Relaxed point defects in Pt3In2 (Pnma)

Each is one defect in a periodic cell, named by the atoms that it adds and removes. Nearby atoms may have rearranged, and its site needn't be the most stable one. Unless it was free, the lattice is the bulk crystal's, which may come from another functional.

One Pt vacancy (In48Pt71), relaxed in r2SCAN:
119
Lattice="0 5.6153 -8.7559 0 0 -17.5117 -22.5441 0 0" pbc="T T T"
Pt -9.379 5.612 -25.227
Pt -1.874 5.612 -25.207
Pt -16.898 5.601 -25.039
In -7.995 4.213 -23.273
Pt -3.124 4.215 -23.086
Pt -5.608 5.599 -23.123
Pt -10.655 4.212 -22.956
Pt -13.152 5.612 -22.944
In -0.489 4.251 -22.774
In -15.71 4.212 -22.689
Pt -1.885 2.808 -20.854
In -19.56 4.199 -20.855
Pt -6.88 4.223 -20.88
Pt -9.381 2.807 -20.848
Pt -1.856 5.611 -20.808
Pt -16.945 2.792 -20.679
In -11.976 4.212 -20.629
In -4.236 4.246 -20.607
In -3.288 1.404 -18.914
In -15.522 4.215 -18.791
In -0.701 4.249 -18.76
Pt -8.164 1.404 -18.714
Pt -5.66 2.795 -18.74
Pt -0.638 1.404 -18.578
Pt -20.677 2.805 -18.57
Pt -13.163 2.803 -18.561
In -8.252 4.217 -18.566
Pt -20.691 5.614 -18.586
Pt -18.162 4.187 -18.516
In -10.785 1.404 -18.413
In -18.129 1.404 -18.309
In -4.427 4.206 -16.729
In -11.759 4.211 -16.617
In -14.274 1.404 -16.458
Pt -4.36 1.404 -16.501
Pt -9.379 2.811 -16.471
Pt -1.874 2.811 -16.451
Pt -21.926 4.236 -16.436
In -7.007 1.404 -16.26
Pt -16.898 2.822 -16.283
Pt -14.386 4.211 -16.323
Pt -16.899 5.596 -16.31
In -21.846 1.404 -16.246
In -19.276 4.199 -16.108
In -7.995 4.21 -14.517
In -18.287 1.404 -14.386
In -10.564 1.404 -14.4
Pt -5.608 2.824 -14.367
Pt -5.606 5.597 -14.353
Pt -3.124 4.208 -14.33
Pt -20.674 0.022 -14.155
In -2.978 1.404 -14.168
Pt -20.674 2.785 -14.155
Pt -13.152 2.811 -14.188
Pt -10.655 4.211 -14.2
Pt -13.161 5.612 -14.182
Pt -15.644 1.404 -14.141
In -0.489 4.172 -14.018
In -15.71 4.211 -13.933
In -6.817 1.404 -12.341
Pt -9.386 0.004 -12.085
Pt -11.897 1.404 -12.077
Pt -9.386 2.804 -12.085
Pt -1.856 2.812 -12.052
In -19.56 4.224 -12.099
Pt -6.88 4.2 -12.124
Pt -19.466 1.404 -11.959
Pt -16.952 0.012 -11.911
Pt -16.952 2.796 -11.911
In -11.976 4.211 -11.873
In -4.236 4.177 -11.851
In -22.109 1.404 -11.824
In -14.562 1.404 -11.739
Pt -5.615 0.036 -9.97
Pt -8.129 1.404 -9.953
In -2.972 1.404 -10.008
Pt -5.615 2.772 -9.97
In -15.522 4.208 -10.035
In -0.701 4.174 -10.004
Pt -13.151 0.007 -9.801
Pt -20.691 2.808 -9.83
Pt -13.151 2.801 -9.801
Pt -18.162 4.236 -9.76
In -8.252 4.206 -9.81
In -10.762 1.404 -9.673
In -18.111 1.404 -9.575
In -4.427 4.217 -7.973
In -11.759 4.212 -7.861
Pt -1.878 0.005 -7.759
Pt -4.37 1.404 -7.761
Pt -1.878 2.802 -7.759
Pt -9.381 -0.001 -7.714
In -21.964 1.404 -7.724
In -14.279 1.404 -7.703
Pt -9.381 2.808 -7.714
Pt -21.926 4.187 -7.68
Pt -16.899 2.827 -7.554
Pt -14.386 4.212 -7.567
In -7.011 1.404 -7.482
In -19.276 4.224 -7.352
In -18.316 1.404 -5.677
In -10.567 1.404 -5.644
Pt -5.606 2.826 -5.597
Pt -20.696 0.019 -5.464
Pt -20.696 2.788 -5.464
Pt -15.671 1.404 -5.399
In -3.01 1.404 -5.43
Pt -13.161 2.811 -5.427
In -6.832 1.404 -3.586
In -22.065 1.404 -3.486
Pt -9.381 0.001 -3.336
Pt -1.885 0 -3.342
Pt -11.889 1.404 -3.319
Pt -16.945 0.016 -3.167
Pt -19.444 1.404 -3.209
In -14.555 1.404 -3.003
Pt -5.66 0.012 -1.228
Pt -20.677 0.002 -1.059
Pt -13.163 0.004 -1.05
